Relaxed structures: P4/nmm WO3(001) on I4/mmm Sr2TiO4(001)

1 cell of WO3(001) on 2 of Sr2TiO4(001), with [010] along [1-10]; the film is strained by +3.5% and +3.5% in the plane and −3.6% along its normal. The learned potential PET-MAD placed the film on the substrate, for up to three pairs of terminations. DFT then relaxed up to 6 Å on each side of the interface, with the rest of the substrate held and the rest of the film rigid, and the same atoms of each slab alone.

The interface (60 O, 12 Sr, 6 Ti and 12 W atoms), relaxed in r2SCAN+rVV10:
90
Lattice="3.8813 3.8813 0 -3.8813 3.8813 0 0 0 56" pbc="T T F"
O -0.007 3.88 7.469
O 3.875 3.88 7.469
Sr -1.936 1.946 7.635
Sr 1.946 1.946 7.635
Ti 0.002 0.004 9.409
O -0.003 1.942 9.42
O -1.944 3.883 9.422
Ti 0.002 3.885 9.409
O 1.937 3.882 9.422
O -0.003 5.823 9.42
Sr -1.939 1.944 11.267
Sr 1.942 1.944 11.267
O -0.005 3.882 11.422
O 3.876 3.882 11.422
O -1.941 1.941 13.735
O 1.941 1.941 13.735
Sr 0 0 13.893
Sr 0 3.881 13.893
Ti -1.941 1.941 15.724
O 0 1.941 15.724
Ti 1.941 1.941 15.724
O -1.941 3.881 15.724
O 1.941 3.881 15.724
O 0 5.822 15.724
Sr 0 0 17.555
Sr 0 3.881 17.555
O -1.941 1.941 17.714
O 1.941 1.941 17.714
O 0.001 0.088 20.019
O 0.001 3.801 20.011
Sr -1.909 1.94 20.184
Sr 1.911 1.94 20.182
O -0.002 5.828 21.848
O -1.942 3.878 22.021
Ti 0.004 3.896 22.035
O 1.945 3.887 22.021
Ti 0.004 7.743 22.043
O 0.004 1.942 22.157
O -0.001 4.155 23.914
Sr -1.927 5.814 23.859
Sr 1.941 5.815 23.873
O -0.002 7.52 23.96
O 0.071 2.169 25.66
O -2.016 2.337 27.348
W -0.137 2.447 27.345
O -0.035 4.306 27.4
O 1.997 2.344 27.451
O -0.02 0.343 27.58
W -0.096 6.309 27.763
O -0.019 2.341 29.42
O -0.009 6.171 29.512
W -0.233 2.536 31.213
O -1.992 2.36 31.34
O -0.098 4.299 31.339
O -0.063 0.416 31.384
O 1.885 2.396 31.367
W -0.245 6.428 31.489
O -0.029 2.344 33.209
O -0.029 6.217 33.287
W -0.242 2.548 35.011
O -1.992 2.36 35.118
O 1.885 2.396 35.145
O -0.098 4.299 35.117
O -0.063 0.416 35.162
W -0.245 6.428 35.267
O -0.029 2.344 36.987
O -0.029 6.217 37.065
W -0.242 2.548 38.789
O -0.063 0.416 38.94
O -1.992 2.36 38.896
O 1.885 2.396 38.923
O -0.098 4.299 38.895
W -0.245 6.428 39.045
O -0.029 2.344 40.765
O -0.029 6.217 40.843
W -0.242 2.548 42.566
O -0.063 0.416 42.718
O -1.992 2.36 42.674
O 1.885 2.396 42.7
O -0.098 4.299 42.673
W -0.245 6.428 42.823
O 0.011 2.313 44.566
O -0.031 6.205 44.606
W -0.109 2.415 46.309
O -1.882 2.303 46.582
O -0.002 4.186 46.596
O -0.01 0.416 46.669
O 1.887 2.312 46.683
W -0.15 6.335 46.791
O 0.052 6.153 48.46

The strained slab of P4/nmm WO3(001) alone (36 O and 12 W atoms), relaxed in r2SCAN+rVV10:
48
Lattice="3.8813 3.8813 0 -3.8813 3.8813 0 0 0 36" pbc="T T F"
O -0.036 2.266 6.584
W 0.161 2.464 8.252
O 2.007 2.318 8.37
O 0.017 4.308 8.366
O 0.008 0.316 8.459
O -1.988 2.31 8.458
W 0.12 6.306 8.736
O -0.013 2.327 10.401
O 0.013 6.208 10.48
W -0.224 2.537 12.178
O -1.982 2.363 12.323
O 1.896 2.399 12.35
O -0.087 4.302 12.323
O -0.052 0.419 12.367
W -0.235 6.43 12.473
O -0.019 2.346 14.193
O -0.019 6.219 14.271
W -0.231 2.55 15.994
O -0.052 0.419 16.145
O -1.982 2.363 16.101
O 1.896 2.399 16.128
O -0.087 4.302 16.101
W -0.235 6.43 16.25
O -0.019 2.346 17.971
O -0.019 6.219 18.049
W -0.231 2.55 19.772
O -0.052 0.419 19.923
O -1.982 2.363 19.879
O 1.896 2.399 19.906
O -0.087 4.302 19.879
W -0.235 6.43 20.028
O -0.019 2.346 21.748
O -0.019 6.219 21.826
W -0.231 2.55 23.55
O -0.052 0.419 23.701
O -1.982 2.363 23.657
O 1.896 2.399 23.684
O -0.087 4.302 23.656
W -0.235 6.43 23.806
O 0.022 2.316 25.549
O -0.021 6.208 25.589
W -0.099 2.418 27.292
O -1.872 2.306 27.565
O 0.009 4.189 27.58
O 0 0.419 27.652
O 1.897 2.314 27.666
W -0.139 6.338 27.774
O 0.062 6.156 29.444
